Relaxed structures from a DFT study of these cases:
- the reaction Hf(NMe2)4 → C8H23HfN4* + H* (by C-H scission; Hf(NMe2)4 = tetrakis(dimethylamido)hafnium) at a full inhibitor layer of 3-hexyne (bound by hexyne → C6H9* + ½ H2; 3.4 per nm²), less one molecule per cell, on bare W(110)
- tetrakis(dimethylamido)hafnium adsorbed on a full inhibitor layer of 3-hexyne (bound by hexyne → C6H9* + ½ H2; 3.4 per nm²), less one molecule per cell, on bare W(110)
- the reaction Hf(NMe2)4 → Hf(NMe2)3* + NMe2* (Hf(NMe2)4 = tetrakis(dimethylamido)hafnium) at a full inhibitor layer of 3-hexyne (bound by hexyne → C6H9* + ½ H2; 3.4 per nm²), less one molecule per cell, on bare W(110)
- the reaction Hf(NMe2)4 → Hf(NMe2)3* + NMe2* (Hf(NMe2)4 = tetrakis(dimethylamido)hafnium) at a full inhibitor layer of 3-hexyne (bound by hexyne → C6H9* + ½ H2; 3.4 per nm²) on bare W(110)
- tetrakis(dimethylamido)hafnium adsorbed on a full inhibitor layer of 3-hexyne (bound by hexyne → C6H9* + ½ H2; 3.4 per nm²) on bare W(110)
- the reaction Hf(NMe2)4 → C8H23HfN4* + H* (by C-H scission; Hf(NMe2)4 = tetrakis(dimethylamido)hafnium) at a full inhibitor layer of 3-hexyne (bound by hexyne → C6H9* + ½ H2; 3.4 per nm²) on bare W(110)

They can include metastable forms and reference structures, such as a clean host or a free molecule. Learned potentials proposed many of the starting structures, and made any amorphous part.

A slab (C30H45W84), relaxed in r2SCAN+rVV10 with the first 42 atoms held:
159
Lattice="12.9382 0 0 -5.9863 11.47 0 0 0 25" pbc="T T F"
W 3.862 0.273 6
W 11.586 0.819 6
W 6.373 1.365 6
W 1.159 1.912 6
W 8.883 2.458 6
W 3.669 3.004 6
W -1.545 3.55 6
W 6.179 4.096 6
W 0.965 4.643 6
W 8.69 5.189 6
W 3.476 5.735 6
W -1.738 6.281 6
W 5.986 6.827 6
W 0.772 7.374 6
W 8.497 7.92 6
W 3.283 8.466 6
W -1.931 9.012 6
W 5.793 9.558 6
W 0.579 10.104 6
W -4.635 10.651 6
W 3.09 11.197 6
W 0 0 8.235
W 7.724 0.546 8.235
W 2.51 1.092 8.235
W 10.235 1.639 8.235
W 5.021 2.185 8.235
W -0.193 2.731 8.235
W 7.531 3.277 8.235
W 2.317 3.823 8.235
W 10.042 4.37 8.235
W 4.828 4.916 8.235
W -0.386 5.462 8.235
W 7.338 6.008 8.235
W 2.124 6.554 8.235
W -3.09 7.101 8.235
W 4.635 7.647 8.235
W -0.579 8.193 8.235
W 7.145 8.739 8.235
W 1.931 9.285 8.235
W -3.283 9.832 8.235
W 4.441 10.378 8.235
W -0.772 10.924 8.235
W 8.517 7.916 10.443
W -4.638 10.645 10.435
W 3.851 0.292 10.476
W 11.562 0.8 10.497
W 6.364 1.361 10.471
W 1.156 1.917 10.484
W 8.882 2.434 10.461
W 3.673 3.026 10.453
W -1.541 3.553 10.474
W 6.173 4.083 10.483
W 0.974 4.654 10.491
W 8.688 5.172 10.463
W 3.474 5.74 10.464
W -1.734 6.293 10.453
W 5.99 6.822 10.482
W 0.776 7.374 10.473
W 3.303 8.472 10.515
W -1.924 9.026 10.485
W 5.81 9.562 10.464
W 0.578 10.099 10.479
W 3.07 11.185 10.485
W 2.52 1.098 12.616
W 10.038 4.367 12.595
W 7.359 6.003 12.643
W -3.099 7.063 12.629
W 7.124 8.736 12.62
W -3.308 9.84 12.634
W 0.061 0.038 12.705
W 7.735 0.527 12.666
W 10.203 1.678 12.662
W 4.981 2.184 12.732
W -0.204 2.736 12.678
W 7.544 3.279 12.657
W 2.331 3.826 12.675
W 4.841 4.944 12.668
W -0.419 5.444 12.671
W 2.161 6.579 12.74
W 4.657 7.657 12.688
W -0.584 8.178 12.667
W -0.766 10.971 12.743
W 1.881 9.274 12.763
W 4.462 10.386 12.77
C -1.618 9.547 14.096
C 5.839 3.537 14.163
C 0.601 3.993 14.22
C 6.637 4.712 14.228
C 1.226 5.268 14.159
C -2.384 8.358 14.173
C 6.228 10.153 14.151
C 2.835 10.582 14.226
C 9.395 0.419 14.254
C 5.553 8.905 14.259
C -0.911 10.479 14.936
C 6.821 11.211 14.938
C 5.15 2.542 14.956
C 1.779 6.32 14.979
H 2.952 8.672 15.109
C 2.324 9.554 15.079
H 1.051 7.085 15.236
H 0.041 10.07 15.213
H -0.183 2.342 15.341
H 3.377 3.701 15.255
H -3.256 6.757 15.299
H -4.179 10.361 15.317
H 12.081 0.407 15.393
H 5.798 1.804 15.418
H 10.501 1.894 15.359
H 7.52 6.279 15.396
H 8.088 2.522 15.498
C 0.252 3.33 15.545
C 7.254 5.222 15.53
C -2.789 7.733 15.499
C 9.732 1.13 15.558
H 8.217 4.71 15.637
H 4.7 7.439 15.566
C 5.428 8.251 15.626
H 3.538 0.296 15.675
C 3.953 2.94 15.783
H 3.675 5.626 15.762
H 6.387 7.76 15.813
C -4.928 10.971 15.824
H -1.592 4.42 15.853
H 3.284 2.101 15.964
H -0.841 6.955 15.956
H -3.573 8.351 15.954
H 1.527 0.451 16.089
H 1.186 3.129 16.081
C 2.735 6.05 16.111
C -1.625 11.173 16.056
C 8.543 1.826 16.206
H 10.183 0.417 16.258
C -0.695 4.139 16.417
C 1.69 9.787 16.434
H 7.776 1.115 16.51
C -1.622 7.533 16.451
H 1.146 10.725 16.517
H 5.026 0.364 16.614
H 4.317 9.86 16.556
H 5.465 5.508 16.739
H 2.953 6.975 16.65
H 1.012 8.976 16.709
H 4.231 3.352 16.762
C 6.449 5.044 16.808
H -0.217 5.056 16.762
H 2.312 5.347 16.843
H -1.194 8.488 16.756
C 5.11 9.163 16.805
H -5.187 10.467 16.766
H -2.043 10.454 16.775
H 6.309 3.985 17.027
H 8.861 2.388 17.088
H 5.98 9.743 17.106
H 2.471 9.809 17.203
H -1.003 3.563 17.293
H -1.934 6.99 17.345
H 6.979 5.499 17.648
H 4.788 8.57 17.665

A slab (C38H69HfN4W84, net moment 0.8 μB), relaxed in r2SCAN+rVV10 with the first 42 atoms held:
196
Lattice="12.9382 0 0 -5.9863 11.47 0 0 0 32.5" pbc="T T F"
W 3.862 0.273 6
W 11.586 0.819 6
W 6.373 1.365 6
W 1.159 1.912 6
W 8.883 2.458 6
W 3.669 3.004 6
W -1.545 3.55 6
W 6.179 4.096 6
W 0.965 4.643 6
W 8.69 5.189 6
W 3.476 5.735 6
W -1.738 6.281 6
W 5.986 6.827 6
W 0.772 7.374 6
W 8.497 7.92 6
W 3.283 8.466 6
W -1.931 9.012 6
W 5.793 9.558 6
W 0.579 10.104 6
W -4.635 10.651 6
W 3.09 11.197 6
W 0 0 8.235
W 7.724 0.546 8.235
W 2.51 1.092 8.235
W 10.235 1.639 8.235
W 5.021 2.185 8.235
W -0.193 2.731 8.235
W 7.531 3.277 8.235
W 2.317 3.823 8.235
W 10.042 4.37 8.235
W 4.828 4.916 8.235
W -0.386 5.462 8.235
W 7.338 6.008 8.235
W 2.124 6.554 8.235
W -3.09 7.101 8.235
W 4.635 7.647 8.235
W -0.579 8.193 8.235
W 7.145 8.739 8.235
W 1.931 9.285 8.235
W -3.283 9.832 8.235
W 4.441 10.378 8.235
W -0.772 10.924 8.235
W 8.517 7.917 10.442
W -4.638 10.644 10.435
W 3.849 0.292 10.478
W 11.563 0.798 10.494
W 6.365 1.363 10.476
W 1.154 1.915 10.483
W 8.883 2.432 10.464
W 3.672 3.025 10.454
W -1.539 3.557 10.471
W 6.171 4.082 10.479
W 0.975 4.654 10.488
W 8.687 5.172 10.464
W 3.473 5.739 10.463
W -1.737 6.291 10.452
W 5.989 6.822 10.482
W 0.776 7.374 10.474
W 3.301 8.471 10.516
W -1.924 9.026 10.485
W 5.81 9.561 10.464
W 0.578 10.101 10.48
W 3.068 11.184 10.484
W 2.517 1.095 12.618
W 10.046 4.376 12.609
W 7.35 6.013 12.64
W -3.105 7.056 12.632
W 7.125 8.737 12.622
W -3.305 9.839 12.636
W 0.055 0.036 12.705
W 7.729 0.511 12.667
W 10.212 1.66 12.659
W 4.982 2.181 12.735
W -0.196 2.732 12.667
W 7.529 3.278 12.681
W 2.329 3.825 12.673
W 4.843 4.939 12.664
W -0.418 5.442 12.667
W 2.164 6.575 12.744
W 4.654 7.656 12.685
W -0.588 8.176 12.666
W -0.773 10.967 12.746
W 1.876 9.263 12.765
W 4.458 10.39 12.77
H 9.212 3.146 13.761
C -1.619 9.54 14.098
C 5.817 3.534 14.171
C 0.592 3.992 14.214
C 6.611 4.718 14.224
C 1.221 5.265 14.162
C -2.383 8.349 14.179
C 6.225 10.148 14.153
C 2.822 10.574 14.22
C 9.393 0.407 14.261
C 5.547 8.898 14.259
C -0.915 10.478 14.937
C 6.809 11.209 14.941
C 5.132 2.542 14.966
C 1.775 6.313 14.983
H 2.968 8.668 15.11
C 2.322 9.536 15.073
H 1.053 7.087 15.233
H 0.039 10.073 15.216
H -0.183 2.317 15.295
H 3.353 3.693 15.261
H -3.231 6.758 15.349
H -4.19 10.369 15.331
H 12.06 0.399 15.393
H 5.779 1.803 15.427
H 10.507 1.82 15.449
H 7.519 6.267 15.405
H 8.058 2.479 15.519
C 0.197 3.323 15.523
C 7.241 5.213 15.526
C -2.766 7.739 15.522
C 9.709 1.079 15.593
H 8.199 4.69 15.637
H 4.699 7.429 15.567
C 5.43 8.239 15.626
H 3.522 0.28 15.673
H -1.664 4.415 15.669
C 3.929 2.932 15.789
H 3.662 5.61 15.778
H 6.389 7.746 15.806
C -4.943 10.979 15.832
H 3.261 2.09 15.963
H -0.809 6.967 15.962
H -3.542 8.363 15.981
H 1.509 0.463 16.095
H 1.104 3.16 16.118
C 2.723 6.04 16.121
C -1.634 11.169 16.056
C 8.515 1.782 16.225
H 10.11 0.332 16.284
C -0.845 4.091 16.323
C 1.694 9.76 16.434
H 7.747 1.072 16.525
C -1.576 7.568 16.453
H 1.141 10.692 16.527
H 5.011 0.375 16.605
H 4.33 9.848 16.57
H 5.451 5.507 16.735
H 2.945 6.967 16.658
H -1.136 8.532 16.706
H 1.026 8.941 16.713
H 4.201 3.343 16.771
H -0.412 4.98 16.784
C 6.429 5.03 16.798
C 5.122 9.145 16.812
H -5.2 10.479 16.778
H -2.041 10.453 16.783
H 2.293 5.342 16.854
H 6.279 3.969 17.003
H 8.824 2.345 17.112
H -1.268 3.461 17.111
H 5.996 9.719 17.111
H 2.483 9.787 17.196
H -1.864 7.066 17.378
H 6.973 5.465 17.639
H 12.215 1.144 17.718
H 4.8 8.549 17.671
H 10.31 4.908 18.166
H 6.524 0.833 18.435
H 10.906 0.212 18.459
C 11.761 0.856 18.677
H 9.151 6.286 18.691
C 9.529 5.277 18.816
H 0.05 3.229 18.888
H 6.605 2.512 18.987
H 12.507 0.259 19.222
C 6.731 1.474 19.303
H 2.242 10.673 19.322
N 11.341 2.013 19.439
N 8.997 4.452 19.743
N 8.065 1.259 19.813
C -0.484 2.881 19.782
H 7.089 5.346 19.937
H 5.965 1.247 20.06
C 2.319 11.347 20.186
Hf 9.572 2.51 20.282
H -0.838 3.778 20.309
H 0.246 2.378 20.433
C 7.933 5.029 20.559
H 3.327 11.226 20.606
H 1.607 10.999 20.95
H 8.294 5.896 21.123
H 7.56 4.294 21.278
N 9.713 2.45 22.318
H 7.662 2.039 22.548
H -1.152 2.767 22.483
C 10.911 2.6 23.114
C 8.556 2.201 23.156
H 11.108 1.702 23.72
H 8.696 1.308 23.784
H 8.355 3.045 23.833
H 10.834 3.448 23.81

A slab (C32H60HfN4W84), relaxed in r2SCAN+rVV10 with the first 42 atoms held:
181
Lattice="12.9382 0 0 -5.9863 11.47 0 0 0 30" pbc="T T F"
W 3.862 0.273 6
W 11.586 0.819 6
W 6.373 1.365 6
W 1.159 1.912 6
W 8.883 2.458 6
W 3.669 3.004 6
W -1.545 3.55 6
W 6.179 4.096 6
W 0.965 4.643 6
W 8.69 5.189 6
W 3.476 5.735 6
W -1.738 6.281 6
W 5.986 6.827 6
W 0.772 7.374 6
W 8.497 7.92 6
W 3.283 8.466 6
W -1.931 9.012 6
W 5.793 9.558 6
W 0.579 10.104 6
W -4.635 10.651 6
W 3.09 11.197 6
W 0 0 8.235
W 7.724 0.546 8.235
W 2.51 1.092 8.235
W 10.235 1.639 8.235
W 5.021 2.185 8.235
W -0.193 2.731 8.235
W 7.531 3.277 8.235
W 2.317 3.823 8.235
W 10.042 4.37 8.235
W 4.828 4.916 8.235
W -0.386 5.462 8.235
W 7.338 6.008 8.235
W 2.124 6.554 8.235
W -3.09 7.101 8.235
W 4.635 7.647 8.235
W -0.579 8.193 8.235
W 7.145 8.739 8.235
W 1.931 9.285 8.235
W -3.283 9.832 8.235
W 4.441 10.378 8.235
W -0.772 10.924 8.235
W 6.371 1.378 10.438
W -1.744 6.282 10.449
W 8.507 7.903 10.447
W 3.865 0.288 10.475
W 11.566 0.797 10.492
W 1.16 1.91 10.487
W 8.889 2.438 10.46
W 3.67 3.024 10.451
W -1.539 3.555 10.479
W 6.174 4.091 10.488
W 0.974 4.654 10.492
W 8.686 5.173 10.477
W 3.471 5.74 10.467
W 5.99 6.824 10.497
W 0.761 7.379 10.491
W 3.304 8.47 10.508
W -1.933 9.012 10.469
W 5.807 9.561 10.476
W 0.569 10.118 10.46
W -4.629 10.633 10.461
W 3.078 11.186 10.477
W 7.714 0.529 12.62
W 2.521 1.079 12.631
W 10.026 4.381 12.615
W -3.085 7.083 12.6
W -0.592 8.198 12.628
W 7.145 8.733 12.644
W -3.284 9.835 12.604
W -0.772 10.902 12.618
W 0.052 0.038 12.726
W 10.206 1.673 12.665
W 5.009 2.146 12.688
W -0.207 2.736 12.67
W 7.543 3.276 12.66
W 2.321 3.814 12.67
W 4.841 4.925 12.675
W -0.429 5.477 12.678
W 7.365 5.986 12.685
W 4.66 7.66 12.701
W 1.867 9.267 12.745
W 2.17 6.573 12.76
W 4.448 10.378 12.778
C 9.382 0.397 14.229
C 5.793 3.49 14.158
C 0.583 3.99 14.208
C 6.613 4.658 14.249
C 1.22 5.261 14.151
C 6.245 10.147 14.171
C 2.662 10.646 14.178
C 5.521 8.927 14.269
C 5.181 2.402 14.911
C 1.835 6.249 15.004
C 1.976 9.633 14.954
C 6.897 11.179 14.951
H 3.235 3.268 15.221
H -4.195 10.113 15.331
H 0.182 10.78 15.323
H 12.198 0.395 15.443
H 5.89 1.721 15.379
H 10.444 1.883 15.365
H -0.137 2.341 15.388
H 1.148 7.011 15.369
H 2.609 8.87 15.4
C 0.203 3.372 15.549
H 7.505 6.184 15.486
H 4.62 7.445 15.52
C 9.727 1.067 15.55
H 7.99 2.34 15.625
C 7.206 5.13 15.579
H 3.717 5.354 15.555
H -2.894 7.953 15.603
C 5.343 8.259 15.623
C 3.926 2.59 15.726
H -1.791 4.188 15.689
H 8.152 4.591 15.703
H 3.415 1.633 15.847
C 0.765 9.974 15.789
C -4.827 10.879 15.798
H 1.769 0.306 15.933
H 6.297 7.771 15.85
H 0.101 9.111 15.894
C 2.851 5.82 16.029
H 10.245 0.342 16.186
H 1.11 3.289 16.161
C 8.518 1.639 16.276
C -0.868 4.167 16.277
H -1.349 7.435 16.291
H -0.552 5.2 16.422
H -2.752 6.357 16.352
C -2.433 7.407 16.447
H 7.819 0.852 16.561
H 3.195 6.671 16.62
H 4.015 9.666 16.634
H 4.119 2.995 16.729
H 2.44 5.092 16.74
H 5.396 5.46 16.746
C 6.343 4.927 16.816
C 4.964 9.155 16.798
H 1.031 10.299 16.803
H -5.096 10.516 16.8
H 6.128 3.868 16.961
H 5.731 9.909 16.978
H -2.105 11.007 16.999
H 8.825 2.173 17.178
H 8.112 8.231 17.177
H -1.087 3.732 17.256
H 5.184 0.668 17.405
H 6.868 5.289 17.702
N -2.801 7.97 17.727
H 4.868 8.551 17.704
C 4.339 0.096 17.818
H 2.139 8.082 17.946
H 8.463 6.718 18.028
C 8.724 7.786 17.978
H 0.824 5.907 18.115
H 3.604 0.834 18.181
H 8.424 8.247 18.923
C 1.656 8.328 18.903
N -1.22 10.675 18.865
H -0.687 5.927 19.026
C 0.336 6.323 19.008
N 0.326 7.771 18.99
H 1.622 9.417 18.983
Hf -1.483 8.682 19.121
H 6.369 0.408 19.554
H 2.308 7.95 19.706
H 0.862 5.923 19.89
C -0.526 11.378 19.926
H 4.828 0.679 20.391
H -3.536 10.058 20.747
H -0.221 10.685 20.72
N -2.274 8.391 20.98
C -3.298 9.284 21.483
H -1.137 6.726 21.557
H -4.232 8.747 21.716
C -1.92 7.379 21.948
H -2.784 6.747 22.21
H -2.979 9.793 22.406
H -1.547 7.82 22.885

A slab (C32H60HfN4W84), relaxed in r2SCAN+rVV10 with the first 42 atoms held:
181
Lattice="12.9382 0 0 -5.9863 11.47 0 0 0 30" pbc="T T F"
W 3.862 0.273 6
W 11.586 0.819 6
W 6.373 1.365 6
W 1.159 1.912 6
W 8.883 2.458 6
W 3.669 3.004 6
W -1.545 3.55 6
W 6.179 4.096 6
W 0.965 4.643 6
W 8.69 5.189 6
W 3.476 5.735 6
W -1.738 6.281 6
W 5.986 6.827 6
W 0.772 7.374 6
W 8.497 7.92 6
W 3.283 8.466 6
W -1.931 9.012 6
W 5.793 9.558 6
W 0.579 10.104 6
W -4.635 10.651 6
W 3.09 11.197 6
W 0 0 8.235
W 7.724 0.546 8.235
W 2.51 1.092 8.235
W 10.235 1.639 8.235
W 5.021 2.185 8.235
W -0.193 2.731 8.235
W 7.531 3.277 8.235
W 2.317 3.823 8.235
W 10.042 4.37 8.235
W 4.828 4.916 8.235
W -0.386 5.462 8.235
W 7.338 6.008 8.235
W 2.124 6.554 8.235
W -3.09 7.101 8.235
W 4.635 7.647 8.235
W -0.579 8.193 8.235
W 7.145 8.739 8.235
W 1.931 9.285 8.235
W -3.283 9.832 8.235
W 4.441 10.378 8.235
W -0.772 10.924 8.235
W 6.372 1.379 10.44
W 8.508 7.903 10.445
W 3.865 0.288 10.474
W 11.563 0.801 10.491
W 1.159 1.912 10.486
W 8.888 2.44 10.464
W 3.669 3.022 10.451
W -1.54 3.555 10.482
W 6.174 4.092 10.487
W 0.973 4.653 10.492
W 8.686 5.172 10.479
W 3.468 5.741 10.465
W -1.742 6.281 10.452
W 5.989 6.825 10.496
W 0.761 7.378 10.49
W 3.305 8.47 10.508
W -1.932 9.012 10.469
W 5.805 9.561 10.476
W 0.57 10.119 10.46
W -4.629 10.633 10.459
W 3.078 11.187 10.478
W 7.718 0.533 12.628
W 2.521 1.079 12.631
W 10.026 4.378 12.62
W -3.08 7.084 12.598
W -0.589 8.194 12.63
W 7.147 8.729 12.641
W -3.281 9.832 12.602
W -0.769 10.9 12.614
W 0.059 0.037 12.71
W 10.201 1.668 12.676
W 4.999 2.144 12.688
W -0.212 2.738 12.674
W 7.541 3.278 12.669
W 2.318 3.811 12.669
W 4.831 4.928 12.661
W -0.425 5.478 12.683
W 7.366 5.988 12.688
W 4.662 7.666 12.706
W 1.875 9.265 12.732
W 2.174 6.572 12.761
W 4.452 10.382 12.783
C 5.808 3.479 14.137
C 0.582 3.994 14.212
C 6.55 4.695 14.229
C 1.248 5.249 14.156
C 6.266 10.158 14.161
C 2.632 10.644 14.184
C 9.385 0.375 14.255
C 5.532 8.943 14.275
C 5.187 2.414 14.911
C 1.938 9.615 14.937
C 6.965 11.172 14.925
C 1.863 6.245 15.004
H 0.113 10.736 15.242
H 3.273 3.319 15.29
H -4.163 10.037 15.282
H 12.309 0.422 15.426
H 5.893 1.713 15.353
H 10.07 2.043 15.423
H -0.228 2.379 15.379
H 7.566 6.158 15.435
H 1.165 6.996 15.374
H 2.571 8.87 15.415
C 0.172 3.387 15.548
C 9.743 1.007 15.593
C 6.96 5.251 15.585
H 3.78 5.406 15.574
H 4.679 7.475 15.577
C 5.374 8.315 15.649
H -1.767 4.325 15.668
H -3.045 7.926 15.741
H 0 9.035 15.707
C 0.666 9.905 15.702
C -4.748 10.842 15.745
H 1.89 0.245 15.837
C 3.988 2.663 15.789
H 8.602 3.874 15.846
H 6.344 7.874 15.896
H 10.61 0.479 15.999
H 3.477 1.723 16.004
C 2.89 5.843 16.034
H 6.059 5.568 16.123
H 7.682 1.309 16.194
H 1.072 3.25 16.16
C -0.861 4.232 16.276
C 7.745 4.249 16.415
H -1.475 7.411 16.371
H -0.485 5.24 16.453
H -2.879 6.344 16.519
C 8.626 0.977 16.627
H 3.197 6.705 16.628
C -2.551 7.394 16.574
H 4.019 9.754 16.572
H 7.116 3.399 16.68
H 2.492 5.102 16.74
H 0.846 10.176 16.75
H 4.257 3.125 16.751
C 4.96 9.246 16.784
H -5.003 10.516 16.763
H 5.722 10.006 16.964
H -2.084 11.002 17.044
H 2.495 11.436 17.007
H -1.13 3.787 17.238
H 8.116 4.705 17.335
H 5.225 0.649 17.426
H 8.061 8.361 17.375
H 8.865 1.63 17.469
H 4.834 8.673 17.706
C 4.374 0.096 17.854
N -2.853 7.989 17.857
H 2.115 8.131 17.886
H 0.845 5.919 18.142
H 3.653 0.848 18.212
H 8.343 6.84 18.233
C 8.672 7.888 18.158
C 1.658 8.375 18.856
H 1.606 9.464 18.93
N -1.187 10.683 18.909
C 0.38 6.348 19.04
N 0.343 7.795 18.993
H -0.636 5.935 19.103
H 8.433 8.377 19.106
Hf -1.466 8.695 19.187
H 6.424 0.405 19.562
H 2.343 8.015 19.639
H 0.943 5.978 19.911
C -0.473 11.393 19.952
H 4.896 0.712 20.409
H -3.465 10.055 20.844
H -0.17 10.71 20.753
N -2.155 8.429 21.087
C -3.185 9.309 21.595
H -0.952 6.814 21.674
H -4.098 8.759 21.873
C -1.733 7.463 22.075
H -2.567 6.823 22.402
H -2.85 9.857 22.489
H -1.33 7.951 22.976

A slab (C32H60HfN4W84), relaxed in r2SCAN+rVV10 with the first 42 atoms held:
181
Lattice="12.9382 0 0 -5.9863 11.47 0 0 0 30" pbc="T T F"
W 3.862 0.273 6
W 11.586 0.819 6
W 6.373 1.365 6
W 1.159 1.912 6
W 8.883 2.458 6
W 3.669 3.004 6
W -1.545 3.55 6
W 6.179 4.096 6
W 0.965 4.643 6
W 8.69 5.189 6
W 3.476 5.735 6
W -1.738 6.281 6
W 5.986 6.827 6
W 0.772 7.374 6
W 8.497 7.92 6
W 3.283 8.466 6
W -1.931 9.012 6
W 5.793 9.558 6
W 0.579 10.104 6
W -4.635 10.651 6
W 3.09 11.197 6
W 0 0 8.235
W 7.724 0.546 8.235
W 2.51 1.092 8.235
W 10.235 1.639 8.235
W 5.021 2.185 8.235
W -0.193 2.731 8.235
W 7.531 3.277 8.235
W 2.317 3.823 8.235
W 10.042 4.37 8.235
W 4.828 4.916 8.235
W -0.386 5.462 8.235
W 7.338 6.008 8.235
W 2.124 6.554 8.235
W -3.09 7.101 8.235
W 4.635 7.647 8.235
W -0.579 8.193 8.235
W 7.145 8.739 8.235
W 1.931 9.285 8.235
W -3.283 9.832 8.235
W 4.441 10.378 8.235
W -0.772 10.924 8.235
W 6.379 1.378 10.437
W 3.67 3.024 10.439
W 8.5 7.904 10.443
W 3.862 0.282 10.463
W 11.566 0.8 10.492
W 1.16 1.909 10.483
W 8.897 2.458 10.475
W -1.536 3.552 10.48
W 6.18 4.093 10.49
W 0.971 4.655 10.488
W 8.689 5.182 10.501
W 3.472 5.74 10.466
W -1.746 6.273 10.452
W 5.988 6.821 10.507
W 0.761 7.379 10.479
W 3.302 8.471 10.507
W -1.94 9.004 10.468
W 5.805 9.561 10.47
W 0.569 10.115 10.461
W -4.631 10.631 10.458
W 3.076 11.194 10.476
W 7.716 0.534 12.621
W 2.52 1.064 12.62
W 2.344 3.801 12.646
W -0.392 5.464 12.649
W -0.589 8.196 12.639
W -3.272 9.835 12.606
W -0.772 10.892 12.608
W 0.054 0.037 12.717
W 10.204 1.696 12.658
W 5.002 2.123 12.652
W -0.196 2.725 12.669
W 7.52 3.274 12.685
W 10.011 4.407 12.704
W 4.838 4.898 12.684
W 7.306 5.955 12.725
W 2.187 6.576 12.747
W -3.076 7.08 12.652
W 4.652 7.653 12.699
W 7.123 8.719 12.655
W 1.873 9.272 12.744
W 4.458 10.377 12.761
H -4.115 8.493 13.69
C 1.262 5.257 14.145
C 9.39 0.417 14.212
C 5.752 3.411 14.159
C 0.631 3.991 14.174
C 6.214 10.145 14.154
C 2.713 10.643 14.162
C 6.516 4.604 14.349
C 5.485 8.927 14.268
C 9.612 6.077 14.647
H 9.79 4.91 14.671
C 5.163 2.271 14.865
H 8.552 6.106 14.902
H -1.184 7.937 14.907
C 6.855 11.174 14.942
C 1.918 6.226 14.987
C 2.08 9.61 14.952
H -0.188 2.248 15.099
H -0.668 6.24 15.191
H 5.898 1.595 15.298
H 10.477 1.904 15.317
H 3.243 3.133 15.308
H 1.275 7.028 15.34
H 2.743 8.838 15.328
H -4.194 10.193 15.343
H 12.142 0.388 15.417
C 0.28 3.197 15.419
C 9.742 1.108 15.522
H 8.047 2.431 15.54
H 0.301 10.706 15.493
H 3.352 1.396 15.605
H 3.782 5.308 15.565
C -1.286 7.05 15.591
H 4.578 7.488 15.565
C 5.29 8.314 15.643
C 3.896 2.344 15.683
C 6.887 4.964 15.798
N -2.653 6.659 15.785
C -4.906 10.867 15.829
H 1.212 2.882 15.9
H 7.933 4.677 15.935
H 6.859 6.05 15.916
H 6.246 7.844 15.889
C 0.976 9.952 15.913
H -1.573 4.184 15.959
C 2.898 5.752 16.029
H 1.614 0.318 16.076
H 10.241 0.394 16.184
C 8.548 1.739 16.221
H 0.379 9.073 16.151
H -1.877 9.786 16.29
C -0.632 3.877 16.423
H 7.823 0.986 16.531
H -0.819 7.353 16.545
H 3.996 9.814 16.547
H 2.456 4.993 16.689
H 3.222 6.575 16.67
H 4.079 2.53 16.75
C 4.896 9.249 16.782
H -5.201 10.4 16.78
H 6.208 3.247 16.94
C 6.114 4.331 16.947
H 5.056 4.583 16.937
H -0.166 4.765 16.855
H 1.369 10.339 16.865
H 5.692 9.958 17.007
H 8.867 2.297 17.105
H -0.863 3.185 17.235
C -2.052 10.118 17.315
H -2.662 11.028 17.265
H 7.408 8.134 17.618
H 4.695 8.669 17.687
Hf -2.95 7.108 17.808
H -1.084 10.403 17.755
H 6.547 4.697 17.879
N -2.709 9.095 18.096
H 6.249 6.921 18.174
C 7.158 7.471 18.457
N 8.264 6.586 18.763
H -2.307 4.418 18.93
N -1.464 6.35 18.975
H 0.632 6.592 19.124
H -0.563 4.447 19.2
H -0.316 8.092 19.171
H 6.904 8.118 19.311
H -3.832 10.439 19.286
C -1.501 4.974 19.423
C -3.117 9.61 19.392
C -0.304 7.046 19.486
H 7.105 5.208 19.878
C 8.01 5.827 19.967
H -3.593 8.83 19.994
H -2.255 9.989 19.961
H 8.844 5.165 20.196
H -1.665 4.905 20.509
H -0.269 7.024 20.585
H 7.857 6.49 20.833
